Relaxed structures: Fd-3m LiGa(100) on Fddd Ag2SO4(001)

5 cells of LiGa(100) on 3 of Ag2SO4(001), with [001] along [110]; the film is strained by −1.8% and −5.0% in the plane and +3.5% along its normal. The learned potential PET-MAD placed the film on the substrate, for up to three pairs of terminations. DFT then relaxed up to 6 Å on each side of the interface, with the rest of the substrate held and the rest of the film rigid, and the same atoms of each slab alone.

The interface (36 Ag, 40 Ga, 40 Li, 72 O and 18 S atoms), relaxed in r2SCAN+rVV10:
206
Lattice="2.8872 5.0776 0 -14.4358 5.0776 0 0 0 44.8" pbc="T T F"
O -3.486 1.649 6.759
O -5.182 3.422 6.761
O 0.593 3.422 6.761
O -12.147 6.727 6.759
O -6.373 6.726 6.759
O -8.069 8.5 6.761
S -4.33 2.54 7.589
S 1.444 2.54 7.589
S -7.217 7.617 7.589
Ag -1.507 0.809 7.689
Ag -7.146 4.308 7.683
Ag -1.372 4.308 7.683
Ag -10.169 5.886 7.689
Ag -4.394 5.886 7.689
Ag -10.034 9.386 7.683
O 0.576 1.674 8.464
O -9.228 3.407 8.451
O -3.454 3.407 8.451
O -8.085 6.751 8.464
O -2.311 6.751 8.464
O -12.115 8.484 8.451
O -2.035 0.867 10.051
O -6.628 4.212 10.05
O -0.854 4.212 10.05
O -10.696 5.945 10.051
O -4.922 5.945 10.051
O -9.515 9.289 10.05
Ag 0.043 1.814 10.835
Ag -8.71 3.274 10.827
Ag -2.936 3.274 10.827
Ag -8.619 6.892 10.835
Ag -2.844 6.892 10.835
Ag -11.597 8.352 10.827
S -11.549 5.078 10.904
S -5.774 5.078 10.904
S 0 5.078 10.904
O -10.704 4.21 11.764
O -4.93 4.21 11.764
O 0.844 4.21 11.764
O -12.393 5.945 11.764
O -6.618 5.945 11.764
O -0.844 5.945 11.764
O -0.6 1.671 13.202
O -8.062 3.407 13.202
O -2.288 3.407 13.202
O -9.261 6.749 13.202
O -3.487 6.749 13.202
O -10.949 8.484 13.202
S -7.218 2.539 14.06
S -1.444 2.539 14.06
Ag -10.105 4.38 14.06
Ag -4.331 4.38 14.06
Ag 1.444 4.38 14.06
Ag -12.992 5.776 14.06
Ag -7.218 5.776 14.06
Ag -1.444 5.776 14.06
S -10.105 7.616 14.06
O -2.288 1.671 14.918
O -6.374 3.407 14.918
O -0.6 3.407 14.918
O -10.949 6.749 14.918
O -5.175 6.749 14.918
O -9.261 8.484 14.918
O -9.505 4.21 16.356
O -3.731 4.21 16.356
O 2.043 4.21 16.356
O -13.592 5.945 16.356
O -7.817 5.945 16.356
O -2.043 5.945 16.356
S 0 0 17.214
Ag -2.887 1.841 17.214
Ag -5.774 3.237 17.214
Ag 0 3.237 17.214
S -8.662 5.078 17.214
S -2.887 5.078 17.214
Ag -11.549 6.918 17.214
Ag -5.774 6.919 17.214
Ag -8.662 8.314 17.214
O -0.844 0.868 18.073
O -7.817 4.21 18.073
O -2.043 4.21 18.073
O -9.505 5.945 18.073
O -3.731 5.945 18.073
O -10.704 9.287 18.073
O -5.245 3.55 19.448
O 0.769 3.544 19.448
O -12.315 6.594 19.453
O -3.479 1.868 19.572
O -6.145 6.76 19.628
O -8.056 8.248 19.553
S 1.43 2.514 20.296
S -4.306 2.836 20.348
Ag -1.245 4.634 20.292
Ag -9.902 5.981 20.26
Ag -10.033 9.233 20.408
Ag -1.428 0.707 20.463
Ag -7.099 4.505 20.522
Ag -4.078 6.331 20.469
S -7.023 7.663 20.457
O -3.419 3.857 20.976
O -9.126 3.66 21.082
O 0.431 1.853 21.179
O -12.044 8.261 21.223
O -5.053 2.118 21.405
O -7.67 6.821 21.494
O -12.321 5.04 22.511
O -10.071 6.016 22.462
O -1.31 3.763 22.692
O 0.257 5.615 22.683
Li -3.219 4.239 22.765
Li -12.823 7.303 22.803
O -5.334 4.912 23.177
S -11.143 5.458 23.302
O -5.238 7.358 23.391
S -0.258 4.466 23.456
O 0.848 3.553 23.845
O -3.263 5.965 23.774
S -4.756 6.075 23.866
Ag -8.164 6.865 23.871
O -10.614 4.311 24.083
O -11.634 6.548 24.204
Ag 0.019 0.274 24.476
Ag -2.31 2.139 24.543
O -0.81 4.918 24.769
Ag -5.017 2.911 24.891
Ag -8.107 4.264 24.929
Li -2.496 5.26 25.419
O -5.047 5.932 25.367
Ag -10.416 8.053 25.523
Li -10.654 3.92 25.872
Li 0.583 4.074 25.874
Li -6.155 4.881 26.442
Ga -8.645 6.353 26.385
Ga -0.913 1.541 26.658
Ga -13.07 5.279 26.679
Ga -4.722 7.503 26.677
Ga -3.268 2.901 26.769
Ga -10.826 5.888 27.885
Ga -5.455 2.471 27.996
Li -8.465 4.357 28.015
Li -9.435 8.295 28.046
Ga -1.35 3.727 28.148
Li -3.905 5.114 28.108
Ga -6.835 6.887 28.11
Li 1.058 2.358 28.158
Ga 2.39 4.705 28.35
Li -3.469 2.957 29.555
Ga -6.161 4.68 29.571
Li -4.693 7.247 29.555
Ga -10.284 3.747 29.739
Li -12.737 5.257 29.682
Li -8.858 6.278 29.704
Ga -1.027 1.657 29.82
Li 0.398 4.343 29.822
Ga -2.021 5.698 29.762
Ga -11.357 7.734 29.759
Ga -4.141 5.168 31.231
Ga 1.041 2.168 31.34
Li -5.595 2.688 31.284
Ga -8.187 4.2 31.264
Li 2.509 4.713 31.317
Li -6.718 6.711 31.251
Ga -9.355 8.288 31.349
Ga -3.011 1.187 31.417
Li -1.593 3.67 31.357
Li -10.796 5.722 31.393
Ga -3.579 3.183 32.949
Ga 0.463 4.198 32.949
Ga -12.818 5.214 32.949
Ga -8.776 6.229 32.949
Ga -4.734 7.245 32.949
Li -0.981 1.66 32.969
Li -10.22 3.691 32.969
Li -6.178 4.706 32.969
Li -2.136 5.722 32.969
Li -11.375 7.753 32.969
Ga -5.6 2.674 34.536
Ga -1.558 3.69 34.536
Ga 2.484 4.705 34.536
Ga -10.797 5.721 34.536
Ga -6.755 6.736 34.536
Li -3 1.153 34.608
Li 1.042 2.169 34.608
Li -8.197 4.199 34.608
Li -4.155 5.215 34.608
Li -9.352 8.262 34.608
Ga -0.977 1.659 36.211
Li -3.577 3.184 36.211
Ga -10.216 3.69 36.211
Li 0.465 4.199 36.211
Ga -6.174 4.705 36.211
Li -12.816 5.215 36.211
Ga -2.132 5.721 36.211
Li -8.773 6.231 36.211
Li -4.731 7.246 36.211
Ga -11.371 7.752 36.211
Ga -2.999 1.156 37.779
Ga 1.043 2.171 37.779
Ga -8.195 4.202 37.779
Ga -4.154 5.218 37.779
Ga -9.35 8.264 37.779
Li -5.6 2.672 38.271
Li -1.558 3.688 38.271
Li 2.484 4.703 38.271
Li -10.797 5.719 38.271
Li -6.755 6.734 38.271

The strained slab of Fd-3m LiGa(100) alone (40 Ga and 40 Li atoms), relaxed in r2SCAN+rVV10:
80
Lattice="2.8872 5.0776 0 -14.4358 5.0776 0 0 0 25.6" pbc="T T F"
Li -1.183 1.556 6.643
Li -6.386 4.604 6.642
Li -2.341 5.618 6.637
Li -11.581 7.651 6.641
Li -7.54 8.665 6.645
Ga -3.785 3.082 7.18
Ga 0.257 4.098 7.181
Ga -13.024 5.114 7.182
Ga -8.982 6.128 7.182
Ga -4.939 7.143 7.181
Li 0.832 2.068 8.728
Ga -5.806 2.573 8.715
Ga -1.764 3.589 8.715
Li -8.405 4.096 8.727
Ga 2.278 4.604 8.716
Li -4.362 5.112 8.726
Ga -11.003 5.62 8.716
Li -0.323 6.129 8.726
Ga -6.961 6.635 8.716
Li -9.562 8.159 8.726
Li -3.786 3.081 10.312
Li 0.256 4.098 10.312
Li -13.024 5.113 10.312
Li -8.983 6.128 10.312
Li -4.94 7.143 10.312
Ga -1.188 1.558 10.383
Ga -6.384 4.604 10.383
Ga -2.343 5.619 10.384
Ga -11.582 7.651 10.384
Ga -7.54 8.666 10.383
Ga 0.832 2.065 11.966
Li -5.808 2.573 11.986
Li -1.765 3.588 11.986
Ga -8.406 4.096 11.965
Li 2.276 4.605 11.985
Ga -4.364 5.111 11.966
Li -11.004 5.62 11.986
Ga -0.322 6.127 11.966
Li -6.962 6.635 11.985
Ga -9.561 8.158 11.966
Li -1.19 1.557 13.618
Ga -3.787 3.08 13.598
Ga 0.255 4.096 13.598
Li -6.386 4.604 13.618
Ga -13.026 5.111 13.598
Li -2.344 5.619 13.618
Ga -8.984 6.127 13.598
Ga -4.942 7.143 13.598
Li -11.583 7.65 13.618
Li -7.541 8.666 13.618
Ga -5.809 2.571 15.185
Ga -1.767 3.587 15.185
Ga 2.275 4.603 15.185
Ga -11.005 5.618 15.185
Ga -6.963 6.633 15.185
Li 0.834 2.066 15.256
Li -8.405 4.097 15.256
Li -4.363 5.113 15.256
Li -0.321 6.128 15.256
Li -9.56 8.159 15.256
Ga -1.186 1.556 16.86
Li -3.785 3.082 16.859
Li 0.257 4.097 16.859
Ga -6.382 4.603 16.86
Li -13.024 5.112 16.859
Ga -2.34 5.618 16.86
Li -8.982 6.128 16.859
Li -4.94 7.144 16.859
Ga -11.579 7.649 16.86
Ga -7.537 8.665 16.86
Ga 0.835 2.069 18.427
Ga -8.404 4.1 18.427
Ga -4.362 5.115 18.427
Ga -0.32 6.131 18.427
Ga -9.559 8.162 18.427
Li -5.808 2.57 18.919
Li -1.766 3.585 18.919
Li 2.276 4.601 18.919
Li -11.005 5.616 18.919
Li -6.963 6.632 18.919
